Relaxed surfaces of CaYCo4 (F-43m)

Miller indices refer to the conventional cell with roughly a = 7.2 Å. A slab's termination, or an adsorbate's site, needn't be the most stable one. Unless it was free, the lattice is the bulk crystal's, which may come from another functional.

A (111) slab (6 Ca, 24 Co and 6 Y atoms, net moment 32.6 μB), relaxed in r2SCAN with the first 14 atoms held:
36
Lattice="5.0837 0 0 0 8.8053 0 0 0 27.7526" pbc="T T F"
Co 2.542 1.468 11.801
Co 0 5.87 11.801
Ca 0 2.935 12.328
Ca 2.542 7.338 12.328
Co 1.264 0.73 13.888
Co 3.82 0.73 13.888
Co 2.542 2.943 13.888
Co 1.278 5.132 13.888
Co 3.806 5.132 13.888
Co 0 7.346 13.888
Y 0 2.935 15.441
Y 2.542 7.338 15.441
Co 0 0 15.952
Co 2.542 4.403 15.952
Ca 2.542 4.6 7.842
Ca 0 8.73 7.853
Co 0 2.985 8.178
Co 1.392 2.1 9.691
Co 3.692 2.1 9.691
Co 0 4.647 9.708
Co 1.265 6.657 9.667
Co 3.819 6.657 9.667
Co 2.542 8.721 9.653
Y 2.542 4.4 11.169
Y 0 8.776 11.16
Ca 2.542 1.461 16.553
Ca 0 5.887 16.552
Co 0 1.253 18.098
Co 1.374 3.749 18.097
Co 3.709 3.749 18.097
Co 2.542 5.947 18.132
Co 1.29 8.028 18.131
Co 3.794 8.028 18.131
Y 2.542 1.341 19.727
Co 0 2.903 19.661
Y 0 5.943 19.704

A (111) slab (3 Ca, 12 Co and 3 Y atoms, net moment 16.4 μB), relaxed in r2SCAN with the first 8 atoms held:
18
Lattice="5.0837 0 0 -2.5419 4.4026 0 0 0 27.2251" pbc="T T F"
Co 2.542 1.468 11.273
Ca 0 2.935 11.801
Co 1.264 0.73 13.36
Co 3.82 0.73 13.36
Co 2.542 2.943 13.36
Y 0 2.935 14.914
Co 0 0 15.424
Ca 2.542 1.468 15.952
Ca 0 0 7.363
Co 2.542 0.027 9.137
Co 1.295 2.188 9.137
Co 3.789 2.188 9.137
Y 0 0 10.639
Co 0 1.401 17.531
Co -1.329 3.702 17.531
Co 1.329 3.702 17.531
Y 2.542 1.468 19.193
Co 0 2.935 19.163

A (110) slab (5 Ca, 20 Co and 5 Y atoms, net moment 27.5 μB), relaxed in r2SCAN:
30
Lattice="5.0837 0 0 0 7.1895 0 0 0 27.9953" pbc="T T F"
Co 0 3.005 7.971
Ca 0 6.727 8.023
Y 2.542 1.837 8.791
Co 1.327 4.481 9.06
Co 3.757 4.481 9.06
Co 2.542 6.35 9.952
Co 0 2.51 10.209
Y 0 5.533 11.291
Co 1.322 0.857 11.36
Co 3.762 0.857 11.36
Ca 2.542 3.595 11.468
Co 2.542 6.35 12.677
Co 0 2.747 12.763
Y 2.542 1.81 13.998
Co 1.293 4.584 13.998
Co 3.791 4.584 13.998
Ca 0 7.187 13.998
Co 0 2.747 15.232
Co 2.542 6.35 15.318
Ca 2.542 3.595 16.528
Co 1.322 0.857 16.636
Co 3.762 0.857 16.636
Y 0 5.533 16.704
Co 0 2.51 17.786
Co 2.542 6.35 18.044
Co 1.327 4.481 18.935
Co 3.757 4.481 18.935
Y 2.542 1.837 19.204
Co 0 3.005 20.024
Ca 0 6.727 19.972

A (331) slab (7 Ca, 28 Co and 7 Y atoms, net moment 38 μB), relaxed in r2SCAN with the first 16 atoms held:
42
Lattice="5.0837 0 0 2.5419 11.0797 0 0 0 26.6338" pbc="T T F"
Ca 2.542 4.082 11.149
Co 1.278 1.453 11.769
Co 3.806 1.453 11.769
Co 2.542 7.001 11.76
Y 2.542 9.913 12.386
Co 5.084 3.505 12.598
Ca 5.084 8.164 12.799
Co 2.542 0.003 13.409
Co 3.82 5.535 13.418
Co 6.348 5.535 13.418
Y 2.542 2.916 14.036
Co 2.542 7.587 14.248
Ca 5.084 1.166 14.448
Co 5.084 4.085 15.059
Co 3.806 9.617 15.068
Co 6.362 9.617 15.068
Ca 5.084 6.957 7.511
Co 5.084 2.783 7.88
Co 1.315 4.477 8.602
Co 3.769 4.477 8.602
Ca 2.542 10.63 8.737
Y 2.542 1.756 8.972
Co 5.084 9.667 8.97
Co 2.542 6.416 9.177
Co 5.084 2.775 10.14
Co 3.736 8.287 10.129
Co 6.432 8.287 10.129
Y 5.084 5.859 10.651
Co 5.084 10.657 10.989
Y 5.084 7.169 15.772
Co 2.542 0.42 15.901
Ca 2.542 5.247 16.08
Co 1.209 2.676 16.741
Co 3.875 2.676 16.741
Co 2.542 8.245 16.878
Y 5.084 0.085 17.452
Co 5.084 4.632 17.565
Co 2.542 1.317 17.978
Co 3.809 6.541 18.162
Co 6.359 6.541 18.162
Ca 5.084 9.107 18.638
Y 2.542 4.044 19.039

A (311) slab (5 Ca, 20 Co and 5 Y atoms, net moment 27.2 μB), relaxed in r2SCAN with the first 11 atoms held:
30
Lattice="5.0837 0 0 -2.5419 8.4304 0 0 0 25.3272" pbc="T T F"
Co 1.278 2.68 10.908
Co 3.806 2.68 10.908
Co 0 6.893 10.896
Y 2.542 5.365 11.174
Co 2.542 0.775 11.985
Ca 0 4.598 12.8
Co 2.542 3.061 13.063
Co -1.278 7.279 13.075
Co 1.278 7.279 13.075
Y 0 1.533 13.342
Co 2.542 5.373 14.153
Ca 2.542 4.154 7.879
Co 2.542 8.11 7.92
Y 2.542 0.777 8.826
Co 0 2.435 8.948
Co -1.236 6.516 8.931
Co 1.236 6.516 8.931
Co 0 4.601 9.679
Ca 0 0.064 10.667
Ca 2.542 0.776 14.927
Co 2.542 7.565 15.195
Co 1.366 3.461 15.334
Co 3.718 3.461 15.334
Y 0 6.031 15.575
Co 0 1.475 16.359
Co -1.205 8.142 17.105
Co 1.205 8.142 17.105
Co 0 3.608 17.155
Y 2.542 2.125 17.872
Ca 2.542 5.631 17.872
